Relaxed structures: R-3m PdCoO2(0001) on Fm-3m ScB12(110)

11 cells of PdCoO2(0001) on 2 of ScB12(110), with [41-50] along [001]; the film is strained by +4.5% and −2.0% in the plane and −0.2% along its normal. The learned potential PET-MAD placed the film on the substrate, for up to three pairs of terminations. DFT then relaxed up to 6 Å on each side of the interface, with the rest of the substrate held and the rest of the film rigid, and the same atoms of each slab alone.

The interface (96 B, 22 Co, 44 O, 22 Pd and 8 Sc atoms), relaxed in r2SCAN+rVV10:
192
Lattice="0 7.3983 0 -10.4628 0 0 0 0 33.6" pbc="T T F"
B -9.829 2.181 6.638
B -4.598 2.181 6.638
B -6.169 2.859 6.603
B -0.938 2.859 6.603
B -6.175 4.542 6.595
B -0.943 4.542 6.595
B -9.846 5.236 6.624
B -4.614 5.236 6.624
B -7.398 7.397 6.59
B -2.166 7.397 6.59
B -8.799 0.948 6.983
B -3.567 0.948 6.983
B -8.802 6.455 6.979
B -3.57 6.455 6.979
B -7.006 1.476 7.23
B -1.774 1.476 7.23
B -7.015 5.918 7.239
B -1.784 5.918 7.239
B -10.061 3.705 7.291
B -4.83 3.705 7.291
B -6.213 7.396 7.965
B -0.981 7.396 7.965
B -9.738 0.001 8.092
B -4.507 0.001 8.092
Sc -7.876 3.695 8.315
Sc -2.645 3.695 8.315
B -8.756 1.2 8.972
B -3.524 1.2 8.972
B -6.998 1.329 8.993
B -1.767 1.329 8.993
B -10.283 3.701 9.022
B -5.052 3.701 9.022
B -6.996 6.071 8.998
B -1.764 6.071 8.998
B -8.751 6.196 8.966
B -3.519 6.196 8.966
B -7.763 0 9.843
B -2.531 0 9.843
B -6.111 2.498 9.828
B -0.88 2.498 9.828
B -6.109 4.901 9.831
B -0.878 4.901 9.831
B -9.574 2.378 9.872
B -4.342 2.378 9.872
B -9.572 5.022 9.871
B -4.341 5.022 9.871
Sc -5.231 0 10.724
Sc 0 0 10.724
B -8.691 3.699 10.724
B -7.003 3.699 10.724
B -3.459 3.699 10.724
B -1.772 3.699 10.724
B -7.767 7.394 11.54
B -2.556 0.008 11.554
B -9.544 2.441 11.639
B -6.094 2.522 11.646
B -0.851 2.519 11.631
B -6.099 4.873 11.646
B -0.862 4.88 11.645
B -9.554 4.954 11.63
B -4.308 2.473 11.669
B -4.313 4.935 11.666
B -8.742 1.223 12.447
B -6.993 1.319 12.408
B -1.722 1.314 12.405
B -7.001 6.067 12.413
B -1.737 6.1 12.425
B -8.748 6.162 12.431
B -3.457 1.288 12.512
B -3.475 6.138 12.494
B -10.339 3.696 12.578
B -5.148 3.704 12.608
B -4.463 0.005 13.181
B -9.723 7.38 13.208
B -6.168 7.393 13.179
B -0.942 0.019 13.302
Sc -7.819 3.711 13.28
Sc -2.58 3.703 13.266
B -7.08 1.25 14.143
B -1.859 1.372 14.126
B -8.866 1.054 14.246
B -7.071 6.126 14.152
B -1.814 6.106 14.153
B -8.839 6.291 14.242
B -3.618 1.01 14.321
B -10.243 3.691 14.324
B -3.605 6.413 14.326
B -5.067 3.704 14.352
B -2.421 0.041 15.142
B -9.784 2.203 15.145
B -6.192 2.356 15.089
B -1.013 2.514 15.115
B -6.199 4.995 15.105
B -0.902 4.964 15.072
B -7.836 7.378 15.14
B -4.499 2.237 15.179
B -9.658 5.106 15.18
B -4.503 5.192 15.181
B -3.665 3.709 15.534
Sc -5.506 0.01 15.552
B -8.847 3.568 15.553
B -7.189 3.667 15.711
B -2.042 3.887 15.739
Sc -10.459 7.362 15.717
Pd -2.196 0.319 17.2
Pd -3.625 5.064 17.245
Pd -7.844 7.125 17.208
Pd -9.488 1.927 17.285
Pd -6.8 2.23 17.262
Pd -4.173 2.544 17.319
Pd -1.436 2.805 17.326
Pd -9.012 4.638 17.296
Pd -6.294 4.854 17.294
Pd -0.988 5.386 17.265
Pd -4.655 7.389 17.678
O -9.951 1.303 19.313
O -0.517 5.954 19.303
O -2.388 0.585 19.359
O -7.109 1.963 19.36
O -4.277 2.591 19.4
O -1.444 3.236 19.379
O -9.02 3.994 19.352
O -6.19 4.682 19.382
O -3.35 5.299 19.363
O -8.077 6.683 19.351
O -5.298 7.325 19.544
Co -0.787 0.169 20.28
Co -8.406 0.861 20.31
Co -2.689 2.175 20.345
Co -10.296 2.867 20.314
Co -7.453 3.558 20.32
Co -4.595 4.212 20.328
Co -1.744 4.875 20.31
Co -9.364 5.567 20.299
Co -5.564 1.54 20.38
Co -6.534 6.232 20.376
Co -3.644 6.891 20.364
O -9.668 7.161 21.248
O -6.843 0.445 21.298
O -3.952 1.09 21.297
O -1.079 1.752 21.262
O -8.707 2.458 21.261
O -5.864 3.146 21.28
O -3.002 3.782 21.274
O -0.154 4.464 21.259
O -7.798 5.136 21.275
O -4.909 5.788 21.295
O -2.032 6.47 21.256
Pd -6.816 0.417 23.263
Pd -3.963 1.09 23.263
Pd -1.109 1.763 23.263
Pd -8.718 2.435 23.263
Pd -5.865 3.108 23.263
Pd -3.011 3.78 23.263
Pd -0.158 4.453 23.263
Pd -7.767 5.125 23.263
Pd -4.914 5.798 23.263
Pd -2.06 6.471 23.263
Pd -9.67 7.143 23.263
O -6.823 0.408 25.229
O -3.969 1.081 25.229
O -1.116 1.753 25.229
O -8.725 2.426 25.229
O -5.871 3.098 25.229
O -3.018 3.771 25.229
O -0.164 4.443 25.229
O -7.774 5.116 25.229
O -4.92 5.789 25.229
O -2.067 6.461 25.229
O -9.676 7.134 25.229
Co -2.376 0.661 26.201
Co -9.985 1.333 26.201
Co -7.131 2.006 26.201
Co -4.278 2.678 26.201
Co -1.424 3.351 26.201
Co -9.034 4.024 26.201
Co -6.18 4.696 26.201
Co -3.327 5.369 26.201
Co -0.473 6.041 26.201
Co -8.083 6.714 26.201
Co -5.229 7.386 26.201
O -0.786 0.23 27.056
O -8.396 0.902 27.056
O -5.542 1.575 27.056
O -2.689 2.248 27.056
O -10.298 2.92 27.056
O -7.445 3.593 27.056
O -4.591 4.265 27.056
O -1.738 4.938 27.056
O -9.347 5.61 27.056
O -6.493 6.283 27.056
O -3.64 6.955 27.056

The strained slab of R-3m PdCoO2(0001) alone (22 Co, 44 O and 22 Pd atoms), relaxed in r2SCAN+rVV10:
88
Lattice="0 7.3983 0 -10.4628 0 0 0 0 23.04" pbc="T T F"
Pd -5.067 0.002 6.664
Pd -2.214 0.675 6.665
Pd -9.823 1.347 6.665
Pd -6.969 2.02 6.664
Pd -4.116 2.692 6.665
Pd -1.262 3.365 6.665
Pd -8.872 4.038 6.665
Pd -6.018 4.71 6.665
Pd -3.165 5.383 6.665
Pd -0.311 6.055 6.665
Pd -7.921 6.728 6.665
O -2.232 0.625 8.695
O -9.841 1.298 8.696
O -6.987 1.971 8.695
O -4.134 2.643 8.695
O -1.28 3.316 8.695
O -8.89 3.989 8.696
O -6.036 4.661 8.696
O -3.183 5.334 8.695
O -0.329 6.006 8.696
O -7.938 6.679 8.696
O -5.085 7.351 8.695
Co -0.64 0.201 9.642
Co -8.248 0.874 9.641
Co -5.395 1.546 9.642
Co -2.542 2.219 9.641
Co -10.151 2.892 9.641
Co -7.297 3.564 9.641
Co -4.444 4.237 9.641
Co -1.591 4.909 9.641
Co -9.2 5.582 9.642
Co -6.346 6.255 9.642
Co -3.493 6.927 9.642
O -6.657 0.451 10.591
O -3.803 1.124 10.591
O -0.95 1.796 10.591
O -8.559 2.469 10.591
O -5.705 3.141 10.591
O -2.852 3.813 10.591
O -10.461 4.486 10.59
O -7.607 5.159 10.59
O -4.754 5.831 10.591
O -1.901 6.504 10.591
O -9.51 7.177 10.59
Pd -6.661 0.442 12.587
Pd -3.808 1.115 12.587
Pd -0.954 1.787 12.587
Pd -8.564 2.46 12.587
Pd -5.71 3.133 12.587
Pd -2.857 3.805 12.587
Pd -0.003 4.478 12.587
Pd -7.612 5.15 12.587
Pd -4.759 5.823 12.587
Pd -1.905 6.495 12.587
Pd -9.515 7.168 12.587
O -6.668 0.433 14.553
O -3.814 1.105 14.553
O -0.961 1.778 14.553
O -8.57 2.45 14.553
O -5.717 3.123 14.553
O -2.863 3.796 14.553
O -0.01 4.468 14.553
O -7.619 5.141 14.553
O -4.766 5.813 14.553
O -1.912 6.486 14.553
O -9.521 7.158 14.553
Co -5.074 0.013 15.525
Co -2.221 0.685 15.525
Co -9.83 1.358 15.525
Co -6.977 2.031 15.525
Co -4.123 2.703 15.525
Co -1.27 3.376 15.525
Co -8.879 4.048 15.525
Co -6.026 4.721 15.525
Co -3.172 5.394 15.525
Co -0.319 6.066 15.525
Co -7.928 6.739 15.525
O -0.632 0.255 16.38
O -8.241 0.927 16.38
O -5.388 1.6 16.38
O -2.534 2.272 16.38
O -10.143 2.945 16.38
O -7.29 3.617 16.38
O -4.436 4.29 16.38
O -1.583 4.963 16.38
O -9.192 5.635 16.38
O -6.339 6.308 16.38
O -3.485 6.98 16.38

The interface (96 B, 22 Co, 44 O, 22 Pd and 8 Sc atoms), relaxed in r2SCAN+rVV10:
192
Lattice="0 7.3983 0 -10.4628 0 0 0 0 33.6" pbc="T T F"
Sc -10.278 0.001 6.505
Sc -5.046 0.001 6.505
B -8.408 3.696 6.506
B -3.177 3.696 6.506
B -6.802 3.702 6.589
B -1.57 3.702 6.589
B -5.961 2.266 6.944
B -0.73 2.266 6.944
B -5.96 5.135 6.943
B -0.729 5.135 6.943
B -9.546 2.587 7.058
B -4.315 2.587 7.058
B -9.545 4.817 7.06
B -4.314 4.817 7.06
B -8.113 0.004 7.179
B -2.882 0.004 7.179
B -6.838 1.009 7.768
B -1.607 1.009 7.768
B -6.839 6.394 7.765
B -1.607 6.394 7.765
B -5.55 3.701 7.875
B -0.319 3.701 7.875
B -8.62 1.398 7.956
B -3.388 1.398 7.956
B -8.619 6.004 7.957
B -3.387 6.004 7.957
B -9.468 0.001 8.819
B -4.236 0.001 8.819
B -5.957 0.001 8.865
B -0.725 0.001 8.865
Sc -7.881 3.699 9.007
Sc -2.65 3.699 9.007
B -6.94 1.26 9.628
B -1.709 1.26 9.628
B -5.365 3.701 9.597
B -0.133 3.701 9.597
B -6.942 6.141 9.627
B -1.711 6.141 9.627
B -8.692 1.331 9.7
B -3.461 1.331 9.7
B -8.692 6.068 9.7
B -3.46 6.068 9.7
B -7.874 0.001 10.526
B -2.642 0.001 10.526
B -6.116 2.42 10.521
B -0.885 2.42 10.521
B -9.588 2.504 10.496
B -4.356 2.504 10.496
B -9.589 4.896 10.499
B -4.357 4.896 10.499
B -6.118 4.98 10.521
B -0.886 4.98 10.521
Sc -10.417 0.003 11.205
Sc -5.196 7.394 11.18
B -7.051 3.708 11.364
B -3.389 3.705 11.383
B -8.745 3.697 11.484
B -1.705 3.701 11.471
B -9.615 2.325 12.204
B -0.871 2.284 12.206
B -9.618 5.069 12.203
B -0.878 5.108 12.214
B -2.913 0.006 12.331
B -7.572 7.385 12.305
B -6.196 2.634 12.436
B -4.262 2.628 12.435
B -4.284 4.785 12.43
B -6.202 4.762 12.466
B -8.85 1.008 12.992
B -1.642 0.993 13.028
B -0.05 3.696 12.956
B -8.843 6.37 12.995
B -1.659 6.395 13.051
B -7.136 1.412 13.296
B -3.336 1.424 13.333
B -3.381 5.99 13.344
B -5.186 3.694 13.42
B -7.138 5.975 13.368
B -6.135 0.023 13.729
B -4.391 0.026 13.717
Sc -8.077 3.662 13.857
Sc -2.475 3.716 13.862
B -9.63 7.365 14.291
B -0.918 0.002 14.358
B -0.028 3.714 14.586
B -8.672 1.403 14.68
B -1.936 1.45 14.729
B -8.547 5.963 14.669
B -1.969 5.97 14.755
B -6.952 0.961 15.07
B -3.656 0.966 15.07
B -5.289 3.652 15.113
B -6.891 6.547 15.124
B -3.74 6.463 15.086
B -9.542 4.769 15.484
B -8.363 0.01 15.594
B -9.592 2.616 15.562
B -1.013 2.732 15.592
B -0.961 4.751 15.585
B -2.272 7.397 15.672
B -6.387 2.505 15.816
B -5.151 5.378 15.823
B -4.654 2.077 15.909
B -6.478 4.178 16.226
Pd -8.12 3.171 17.088
Pd -6.036 1.127 17.316
Pd -4.662 3.684 17.325
Pd -1.921 4.147 17.328
Pd -6.714 5.9 17.258
Pd -3.939 6.298 17.335
Pd -3.109 1.524 17.357
Pd -0.158 2.196 17.422
Pd -9.888 5.129 17.422
Pd -1.246 7.026 17.393
Pd -8.773 0.215 17.499
O -5.903 0.974 19.426
O -3.034 1.637 19.436
O -7.802 3.001 19.419
O -4.926 3.662 19.424
O -2.104 4.327 19.449
O -6.846 5.701 19.413
O -3.966 6.357 19.422
O -0.183 2.296 19.493
O -9.708 5.037 19.497
O -1.12 7.02 19.517
O -8.769 0.309 19.565
Co -4.3 0.55 20.382
Co -1.445 1.219 20.427
Co -9.048 1.908 20.441
Co -6.211 2.57 20.376
Co -3.353 3.24 20.398
Co -0.498 3.913 20.416
Co -8.098 4.587 20.391
Co -5.25 5.259 20.379
Co -2.399 5.924 20.409
Co -7.153 7.276 20.42
Co -10.004 6.607 20.474
O -4.617 2.137 21.341
O -6.503 4.165 21.333
O -3.671 4.828 21.345
O -5.546 6.849 21.339
O -2.722 0.124 21.353
O -10.326 0.815 21.387
O -7.447 1.485 21.358
O -1.766 2.819 21.356
O -9.358 3.512 21.358
O -0.825 5.491 21.369
O -8.39 6.172 21.373
Pd -2.713 0.119 23.345
Pd -10.323 0.791 23.345
Pd -7.469 1.464 23.345
Pd -4.616 2.136 23.345
Pd -1.762 2.809 23.345
Pd -9.372 3.481 23.345
Pd -6.518 4.154 23.345
Pd -3.665 4.827 23.345
Pd -0.811 5.499 23.345
Pd -8.421 6.172 23.345
Pd -5.567 6.844 23.345
O -2.72 0.109 25.311
O -10.329 0.782 25.311
O -7.476 1.454 25.311
O -4.622 2.127 25.311
O -1.769 2.799 25.311
O -9.378 3.472 25.311
O -6.525 4.144 25.311
O -3.671 4.817 25.311
O -0.818 5.49 25.311
O -8.427 6.162 25.311
O -5.574 6.835 25.311
Co -8.736 0.362 26.283
Co -5.882 1.034 26.283
Co -3.029 1.707 26.283
Co -0.175 2.38 26.283
Co -7.785 3.052 26.283
Co -4.931 3.725 26.283
Co -2.078 4.397 26.283
Co -9.687 5.07 26.283
Co -6.834 5.742 26.283
Co -3.98 6.415 26.283
Co -1.127 7.088 26.283
O -4.293 0.603 27.138
O -1.44 1.276 27.138
O -9.049 1.948 27.138
O -6.196 2.621 27.138
O -3.342 3.294 27.138
O -0.489 3.966 27.138
O -8.098 4.639 27.138
O -5.244 5.311 27.138
O -2.391 5.984 27.138
O -10 6.656 27.138
O -7.147 7.329 27.138

The interface (96 B, 22 Co, 44 O, 22 Pd and 8 Sc atoms), relaxed in r2SCAN+rVV10:
192
Lattice="0 7.3983 0 -10.4628 0 0 0 0 33.6" pbc="T T F"
Sc -10.278 0.001 6.573
Sc -5.046 0.001 6.573
B -8.408 3.696 6.574
B -3.177 3.696 6.574
B -6.802 3.702 6.657
B -1.57 3.702 6.657
B -5.961 2.266 7.012
B -0.73 2.266 7.012
B -5.96 5.135 7.011
B -0.729 5.135 7.011
B -9.546 2.587 7.126
B -4.315 2.587 7.126
B -9.545 4.817 7.128
B -4.314 4.817 7.128
B -8.113 0.004 7.247
B -2.882 0.004 7.247
B -6.838 1.009 7.835
B -1.607 1.009 7.835
B -6.839 6.394 7.833
B -1.607 6.394 7.833
B -5.55 3.701 7.943
B -0.319 3.701 7.943
B -8.62 1.398 8.024
B -3.388 1.398 8.024
B -8.619 6.004 8.025
B -3.387 6.004 8.025
B -9.468 0.001 8.887
B -5.957 0.001 8.933
B -4.236 0.001 8.887
B -0.725 0.001 8.933
Sc -7.881 3.699 9.075
Sc -2.65 3.699 9.075
B -6.94 1.26 9.695
B -1.709 1.26 9.695
B -5.365 3.701 9.665
B -0.133 3.701 9.665
B -6.942 6.141 9.695
B -1.711 6.141 9.695
B -8.692 1.331 9.768
B -3.461 1.331 9.768
B -8.692 6.068 9.768
B -3.46 6.068 9.768
B -7.874 0.001 10.594
B -2.642 0.001 10.594
B -6.116 2.42 10.589
B -0.885 2.42 10.589
B -9.588 2.504 10.564
B -4.356 2.504 10.564
B -9.589 4.896 10.567
B -4.357 4.896 10.567
B -6.118 4.98 10.588
B -0.886 4.98 10.588
Sc -10.435 0.001 11.307
Sc -5.181 7.385 11.266
B -7.036 3.689 11.403
B -3.421 3.711 11.449
B -8.715 3.69 11.523
B -1.741 3.715 11.497
B -2.785 0.048 12.312
B -9.6 2.373 12.333
B -0.864 2.377 12.31
B -9.618 5.003 12.317
B -0.884 5.055 12.335
B -7.645 7.357 12.323
B -6.175 2.563 12.446
B -4.308 2.586 12.431
B -6.198 4.807 12.43
B -4.345 4.843 12.426
B -8.832 1.023 13.101
B -1.624 1.104 13.111
B -8.853 6.292 13.107
B -1.66 6.371 13.145
B -0.033 3.701 13.209
B -3.423 6.099 13.212
B -7.12 1.339 13.312
B -3.357 1.437 13.306
B -7.125 5.968 13.31
B -5.248 3.698 13.411
B -4.383 0.037 13.726
B -6.112 7.368 13.708
Sc -7.947 3.638 13.873
Sc -2.623 3.825 13.883
B -0.879 0.1 14.412
B -9.577 7.345 14.401
B -8.549 1.291 14.797
B -2.006 1.534 14.763
B -8.516 5.881 14.774
B -0.034 3.674 14.937
B -1.813 6.153 14.882
B -6.826 0.869 15.033
B -3.716 1.063 15.009
B -6.77 6.342 15.013
B -3.593 6.452 14.966
B -5.267 3.688 15.13
B -2.403 0.177 15.741
B -9.682 2.235 15.7
B -1.236 2.793 15.693
B -9.3 4.591 15.713
B -8.101 7.224 15.736
B -0.606 5.336 15.77
B -6.361 2.225 15.902
B -4.436 2.368 15.877
B -6.014 5.081 15.883
B -4.181 5.177 15.868
O -9.837 1.678 17
O -1.521 3.155 17.075
O -9.049 4.256 17.14
O -0.535 5.878 17.094
O -2.413 0.44 17.174
O -6.989 2.253 17.179
O -3.589 5.209 17.174
O -8.147 6.96 17.172
O -4.277 2.586 17.284
O -6.222 4.866 17.289
O -5.273 0.024 17.372
Co -0.829 0.199 18.175
Co -8.408 1.099 18.186
Co -2.699 2.144 18.2
Co -10.33 3.029 18.191
Co -7.467 3.762 18.228
Co -1.82 4.861 18.173
Co -9.402 5.739 18.208
Co -3.731 6.883 18.247
Co -5.549 1.587 18.316
Co -4.68 4.232 18.296
Co -6.543 6.422 18.275
O -1.08 1.799 19.097
O -8.735 2.666 19.129
O -3.035 3.756 19.141
O -0.209 4.574 19.146
O -2.089 6.427 19.127
O -9.695 7.358 19.103
O -6.885 0.6 19.197
O -3.952 1.084 19.201
O -5.935 3.221 19.216
O -7.849 5.33 19.167
O -4.99 5.854 19.209
Pd -1.133 1.82 21.138
Pd -2.113 6.481 21.144
Pd -9.704 7.276 21.141
Pd -6.868 0.534 21.182
Pd -3.989 1.126 21.182
Pd -8.755 2.572 21.152
Pd -5.923 3.202 21.19
Pd -3.053 3.802 21.156
Pd -0.205 4.543 21.155
Pd -7.835 5.252 21.168
Pd -4.975 5.865 21.186
O -6.868 0.483 23.154
O -4.014 1.156 23.154
O -1.161 1.828 23.154
O -8.77 2.501 23.154
O -5.917 3.173 23.154
O -3.063 3.846 23.154
O -0.21 4.519 23.154
O -7.819 5.191 23.154
O -4.966 5.864 23.154
O -2.112 6.536 23.154
O -9.721 7.209 23.154
Co -5.275 0.062 24.096
Co -2.422 0.735 24.096
Co -10.031 1.407 24.096
Co -7.178 2.08 24.096
Co -4.324 2.753 24.096
Co -1.471 3.425 24.096
Co -9.08 4.098 24.096
Co -6.227 4.77 24.096
Co -3.373 5.443 24.096
Co -0.52 6.115 24.096
Co -8.129 6.788 24.096
O -0.829 0.312 25.024
O -8.438 0.985 25.024
O -5.585 1.657 25.024
O -2.731 2.33 25.024
O -10.341 3.002 25.024
O -7.487 3.675 25.024
O -4.634 4.348 25.024
O -1.78 5.02 25.024
O -9.39 5.693 25.024
O -6.536 6.365 25.024
O -3.683 7.038 25.024
Pd -0.823 0.304 27.077
Pd -8.432 0.977 27.077
Pd -5.579 1.65 27.077
Pd -2.725 2.322 27.077
Pd -10.335 2.995 27.077
Pd -7.481 3.667 27.077
Pd -4.628 4.34 27.077
Pd -1.774 5.012 27.077
Pd -9.383 5.685 27.077
Pd -6.53 6.358 27.077
Pd -3.676 7.03 27.077

The strained slab of R-3m PdCoO2(0001) alone (22 Co, 44 O and 22 Pd atoms), relaxed in r2SCAN+rVV10:
88
Lattice="0 7.3983 0 -10.4628 0 0 0 0 23.04" pbc="T T F"
O -5.294 0.014 6.649
O -2.441 0.687 6.649
O -10.05 1.36 6.649
O -7.197 2.032 6.649
O -4.343 2.705 6.649
O -1.49 3.377 6.649
O -9.099 4.05 6.649
O -6.245 4.723 6.649
O -3.392 5.395 6.649
O -0.538 6.068 6.649
O -8.148 6.74 6.649
Co -0.852 0.254 7.519
Co -8.461 0.927 7.519
Co -5.608 1.599 7.519
Co -2.754 2.272 7.519
Co -10.364 2.945 7.519
Co -7.51 3.617 7.519
Co -4.657 4.29 7.519
Co -1.803 4.962 7.519
Co -9.412 5.635 7.519
Co -6.559 6.307 7.519
Co -3.705 6.98 7.519
O -6.867 0.506 8.489
O -4.014 1.178 8.489
O -1.161 1.851 8.489
O -8.77 2.523 8.489
O -5.916 3.196 8.489
O -3.063 3.869 8.489
O -0.209 4.541 8.489
O -7.819 5.214 8.489
O -4.965 5.886 8.489
O -2.112 6.559 8.489
O -9.721 7.231 8.489
Pd -6.872 0.491 10.462
Pd -4.019 1.163 10.462
Pd -1.165 1.836 10.462
Pd -8.774 2.508 10.462
Pd -5.921 3.181 10.462
Pd -3.067 3.853 10.462
Pd -0.214 4.526 10.462
Pd -7.823 5.199 10.462
Pd -4.97 5.871 10.462
Pd -2.116 6.544 10.462
Pd -9.726 7.216 10.462
O -6.876 0.48 12.459
O -4.022 1.153 12.459
O -1.169 1.825 12.459
O -8.778 2.498 12.459
O -5.925 3.171 12.459
O -3.071 3.843 12.459
O -0.218 4.516 12.459
O -7.827 5.188 12.459
O -4.973 5.861 12.459
O -2.12 6.534 12.459
O -9.729 7.206 12.459
Co -5.283 0.059 13.401
Co -2.43 0.732 13.401
Co -10.039 1.405 13.401
Co -7.186 2.077 13.401
Co -4.332 2.75 13.401
Co -1.479 3.422 13.401
Co -9.088 4.095 13.401
Co -6.234 4.767 13.401
Co -3.381 5.44 13.401
Co -0.527 6.113 13.401
Co -8.137 6.785 13.401
O -0.837 0.309 14.329
O -8.446 0.982 14.329
O -5.593 1.654 14.329
O -2.739 2.327 14.329
O -10.348 3 14.329
O -7.495 3.672 14.329
O -4.642 4.345 14.329
O -1.788 5.017 14.329
O -9.397 5.69 14.329
O -6.544 6.362 14.329
O -3.69 7.035 14.329
Pd -0.831 0.302 16.382
Pd -8.44 0.974 16.382
Pd -5.587 1.647 16.382
Pd -2.733 2.319 16.382
Pd -10.342 2.992 16.382
Pd -7.489 3.665 16.382
Pd -4.635 4.337 16.382
Pd -1.782 5.01 16.382
Pd -9.391 5.682 16.382
Pd -6.538 6.355 16.382
Pd -3.684 7.027 16.382
